Relaxed structures from a DFT study of N in place of O at the 180° domain wall on (010) in polar orthorhombic (Pca21) Hf0.5Zr0.5O2

They can include metastable forms and reference structures, such as a clean host or a free molecule. Learned potentials proposed many of the starting structures, and made any amorphous part.

The defect with the wall at one place (Hf28NO111Zr28, charge -1), relaxed in r2SCAN+rVV10:
168
Lattice="5.0325 5.3034 0 -5.0325 5.3034 0 0.0008 0.0001 35.5588" pbc="T T T"
O -1.197 1.382 0.207
O -3.729 6.571 0.21
O 1.304 6.571 0.21
O -1.197 6.686 0.207
Hf 0.084 2.827 1.173
Zr -2.435 5.122 1.178
Zr 2.598 5.122 1.179
Hf 0.083 8.131 1.173
O -3.087 3.304 2.13
O 1.946 3.304 2.13
O -0.562 4.591 2.159
O -0.562 9.895 2.159
O -0.554 1.934 2.887
O -3.083 5.961 2.912
O 1.949 5.961 2.912
O -0.554 7.238 2.887
Hf 0.11 0.163 3.898
Hf 0.109 5.467 3.897
Zr -2.407 7.78 3.892
Zr 2.626 7.78 3.892
O -1.134 3.864 4.871
O -3.666 4.072 4.87
O 1.367 4.072 4.869
O -1.134 9.168 4.871
O -1.151 6.515 5.251
O 3.881 6.515 5.25
O -3.682 6.725 5.253
O 1.351 6.724 5.253
Hf 0.104 2.811 6.269
Zr -2.409 5.126 6.277
Zr 2.621 5.128 6.274
Hf 0.106 8.113 6.27
O -3.111 3.317 7.236
O 1.92 3.319 7.236
O -0.583 4.569 7.264
O -0.588 9.869 7.263
O -0.601 1.905 7.937
O -0.597 7.209 7.941
O -3.128 5.978 7.964
O 1.906 5.976 7.967
Hf 0.094 0.155 8.987
Hf 0.103 5.457 8.994
Zr -2.417 7.782 8.982
Zr 2.613 7.776 8.988
O -3.671 4.076 9.95
O -1.133 3.849 9.955
O 1.369 4.077 9.962
O -1.138 9.153 9.958
O 1.337 1.426 10.322
O -1.164 6.507 10.329
O 3.868 6.504 10.326
O 1.338 6.724 10.335
Hf 0.101 2.808 11.368
Zr -2.422 5.123 11.356
Zr 2.63 5.112 11.389
Hf 0.095 8.115 11.373
O -3.115 3.309 12.31
O 1.889 3.325 12.342
O -0.602 4.567 12.348
O -0.59 9.868 12.35
O -0.636 1.904 13.024
O -3.147 5.977 13.018
O -0.599 7.204 13.039
O 1.891 5.974 13.071
Hf 0.105 0.198 14.121
Hf 0.082 5.463 14.067
Zr -2.454 7.753 14.113
Zr 2.588 7.779 14.065
O -1.173 3.884 15.04
O -3.705 4.02 15.026
O 1.334 4.096 15.074
O -1.177 9.185 15.09
O -1.127 6.528 15.44
O 3.82 6.541 15.437
N -3.692 6.699 15.447
O 1.332 6.718 15.45
Hf 0.099 2.797 16.398
Zr 2.59 5.135 16.442
Zr -2.465 5.168 16.401
Hf 0.083 8.124 16.425
O -3.144 3.344 17.428
O 1.903 3.352 17.459
O -0.591 4.601 17.456
O -0.599 9.892 17.459
O -0.593 1.936 18.146
O -3.098 5.975 18.211
O 1.915 5.995 18.181
O -0.592 7.251 18.154
Hf 0.101 0.181 19.138
Hf 0.088 5.475 19.124
Zr -2.424 7.79 19.138
Zr 2.614 7.802 19.122
O -1.165 3.883 20.161
O -3.695 4.086 20.161
O 1.335 4.09 20.162
O -1.163 9.189 20.159
O -1.142 1.234 20.54
O -1.141 6.535 20.546
O 1.364 6.746 20.543
O 1.356 1.436 20.556
Hf 0.098 2.834 21.509
Zr -2.416 5.145 21.511
Zr 2.615 5.148 21.507
Hf 0.101 8.133 21.504
O -3.092 3.327 22.504
O 1.941 3.328 22.503
O -0.565 4.599 22.529
O -0.563 9.904 22.525
O -0.564 1.954 23.256
O -3.088 5.969 23.285
O 1.942 5.969 23.282
O -0.563 7.258 23.256
Hf 0.082 0.186 24.23
Hf 0.082 5.492 24.232
Zr -2.436 7.786 24.223
Zr 2.596 7.785 24.224
O -3.728 3.931 25.205
O 1.304 3.931 25.204
O -1.196 4.042 25.209
O -1.196 9.345 25.208
O -1.167 1.272 25.638
O -1.167 6.576 25.638
O -3.698 6.7 25.635
O 1.334 6.7 25.635
Hf 0.05 2.836 26.575
Zr -2.465 5.133 26.579
Zr 2.568 5.133 26.579
Hf 0.05 8.14 26.576
O -1.812 3.315 27.556
O -4.338 4.599 27.585
O 0.695 4.599 27.585
O -1.812 8.619 27.556
O 0.678 1.95 28.317
O -1.826 5.965 28.343
O 3.207 5.965 28.342
O 0.678 7.253 28.317
Hf 0.021 0.176 29.3
Hf 0.022 5.479 29.3
Zr -2.495 7.785 29.292
Zr 2.538 7.786 29.292
O 1.276 3.882 30.29
O -1.225 4.072 30.288
O 3.807 4.072 30.289
O 1.276 9.186 30.29
O -1.229 1.421 30.686
O -3.76 6.533 30.684
O 1.273 6.533 30.684
O -1.229 6.724 30.686
Hf 0.023 2.825 31.664
Zr -2.494 5.133 31.669
Zr 2.539 5.132 31.669
Hf 0.023 8.128 31.664
O -1.824 3.312 32.632
O -1.824 8.615 32.632
O -4.352 4.595 32.657
O 0.681 4.596 32.657
O 0.693 1.944 33.389
O -1.813 5.96 33.418
O 3.219 5.96 33.418
O 0.693 7.247 33.389
Hf 0.05 0.178 34.389
Hf 0.05 5.481 34.389
Zr -2.464 7.776 34.383
Zr 2.569 7.776 34.383
O -1.167 3.916 35.335
O -3.699 4.037 35.339
O 1.334 4.037 35.339
O -1.167 9.22 35.335
